Relaxed point defects in NbPd3 (I4/mmm)

Each is one defect in a periodic cell, named by the atoms that it adds and removes. Nearby atoms may have rearranged, and its site needn't be the most stable one. Unless it was free, the lattice is the bulk crystal's, which may come from another functional.

One Nb vacancy (Nb15Pd48), relaxed in LDA:
63
Lattice="7.6941 7.6941 0 0 -7.6941 7.905 15.3883 -15.3883 15.8099" pbc="T T T"
Pd 1.9 1.9 0
Nb 3.847 3.847 0
Pd 5.794 5.794 0
Pd 3.847 1.924 1.975
Pd 5.77 3.847 1.975
Nb 1.918 -1.918 3.934
Pd 0 -3.847 3.952
Pd 3.847 -3.847 3.952
Nb 5.776 -1.918 3.971
Pd 3.847 0 3.952
Pd 7.694 0 3.962
Nb 9.612 1.918 3.971
Pd 3.847 -5.77 5.93
Pd 1.924 -3.847 5.93
Pd 5.77 -3.847 5.93
Pd 3.847 -1.924 5.93
Pd 7.694 -1.924 5.905
Pd 5.77 0 5.905
Pd 9.618 0 5.905
Pd 7.694 1.924 5.905
Nb 3.814 -7.694 7.905
Nb 7.694 -7.694 7.905
Pd 5.773 -5.773 7.905
Pd 9.616 -5.773 7.905
Nb 7.694 -3.814 7.905
Nb 11.541 -3.847 7.905
Pd 9.595 -1.9 7.905
Pd 13.467 -1.922 7.905
Pd 7.694 -9.618 9.882
Pd 5.771 -7.694 9.882
Pd 9.618 -7.694 9.882
Pd 7.694 -5.771 9.882
Pd 11.542 -5.77 9.88
Pd 9.618 -3.847 9.88
Pd 13.464 -3.847 9.88
Pd 11.541 -1.924 9.88
Nb 13.47 -5.776 11.839
Pd 7.694 -11.541 11.857
Pd 11.541 -11.541 11.857
Nb 9.612 -9.612 11.876
Pd 11.541 -7.694 11.857
Pd 11.542 -13.464 13.835
Pd 9.618 -11.541 13.835
Pd 13.464 -11.542 13.835
Pd 11.541 -9.618 13.835
Pd 15.388 -9.618 13.833
Pd 13.465 -7.694 13.833
Pd 17.312 -7.694 13.833
Pd 15.388 -5.771 13.833
Nb 11.574 -15.388 15.81
Pd 13.488 -13.488 15.81
Nb 15.388 -11.574 15.81
Pd 17.31 -9.616 15.81
Pd 15.388 -17.312 17.81
Pd 13.464 -15.388 17.81
Pd 17.312 -15.388 17.81
Pd 15.388 -13.464 17.81
Pd 17.313 -11.542 17.785
Pd 19.236 -9.618 17.785
Nb 13.47 -17.306 19.744
Nb 17.306 -13.47 19.744
Pd 15.388 -15.388 19.753
Nb 21.164 -13.47 19.781

One Pd vacancy (Nb16Pd47), relaxed in LDA:
63
Lattice="7.6941 7.6941 0 0 -7.6941 7.905 15.3883 -15.3883 15.8099" pbc="T T T"
Nb 3.847 3.847 0
Pd 3.845 1.92 1.978
Pd 5.774 3.849 1.978
Pd 3.847 -3.847 3.952
Nb 5.769 -1.925 3.952
Pd 7.694 0 3.952
Nb 9.619 1.925 3.952
Pd 0 -5.77 5.928
Pd 5.774 -3.849 5.927
Pd 7.694 -1.924 5.928
Pd 5.77 0 5.928
Pd 9.618 0 5.928
Pd 11.543 1.92 5.927
Nb 3.847 -7.694 7.905
Pd 5.773 -5.773 7.902
Nb 7.694 -3.847 7.905
Nb 11.541 -3.847 7.905
Pd 9.615 -1.921 7.908
Pd 3.845 -9.614 9.883
Pd 7.694 -9.618 9.882
Pd 5.77 -7.694 9.882
Pd 9.618 -7.694 9.882
Pd 7.694 -5.77 9.882
Pd 11.543 -5.774 9.883
Pd 9.614 -3.845 9.883
Pd 13.468 -3.849 9.883
Pd 11.541 -11.541 11.857
Nb 9.619 -9.619 11.857
Nb 13.488 -9.594 11.857
Pd 11.547 -7.694 11.857
Nb 13.488 -5.794 11.857
Nb 17.288 -5.794 11.857
Pd 15.388 -3.852 11.857
Pd 9.614 -11.543 13.832
Pd 13.468 -11.539 13.832
Pd 11.543 -9.614 13.832
Pd 15.388 -9.587 13.798
Pd 13.495 -7.694 13.798
Pd 17.281 -7.694 13.798
Pd 15.388 -5.801 13.798
Pd 19.233 -5.774 13.832
Nb 11.541 -15.388 15.81
Nb 15.388 -15.388 15.826
Pd 9.615 -13.467 15.806
Pd 13.467 -13.467 15.813
Pd 17.309 -13.467 15.813
Nb 15.388 -11.541 15.81
Pd 13.467 -9.615 15.806
Pd 17.309 -9.615 15.806
Pd 21.161 -9.615 15.813
Nb 15.388 -7.694 15.794
Pd 11.543 -17.308 17.788
Pd 15.388 -17.281 17.822
Pd 13.495 -15.388 17.822
Pd 17.281 -15.388 17.822
Pd 15.388 -13.495 17.822
Pd 17.308 -11.543 17.788
Pd 15.388 -19.23 19.762
Nb 17.288 -17.288 19.762
Pd 19.23 -15.388 19.762
Nb 21.157 -13.463 19.762
Pd 17.308 -19.233 21.737
Pd 19.233 -17.308 21.737
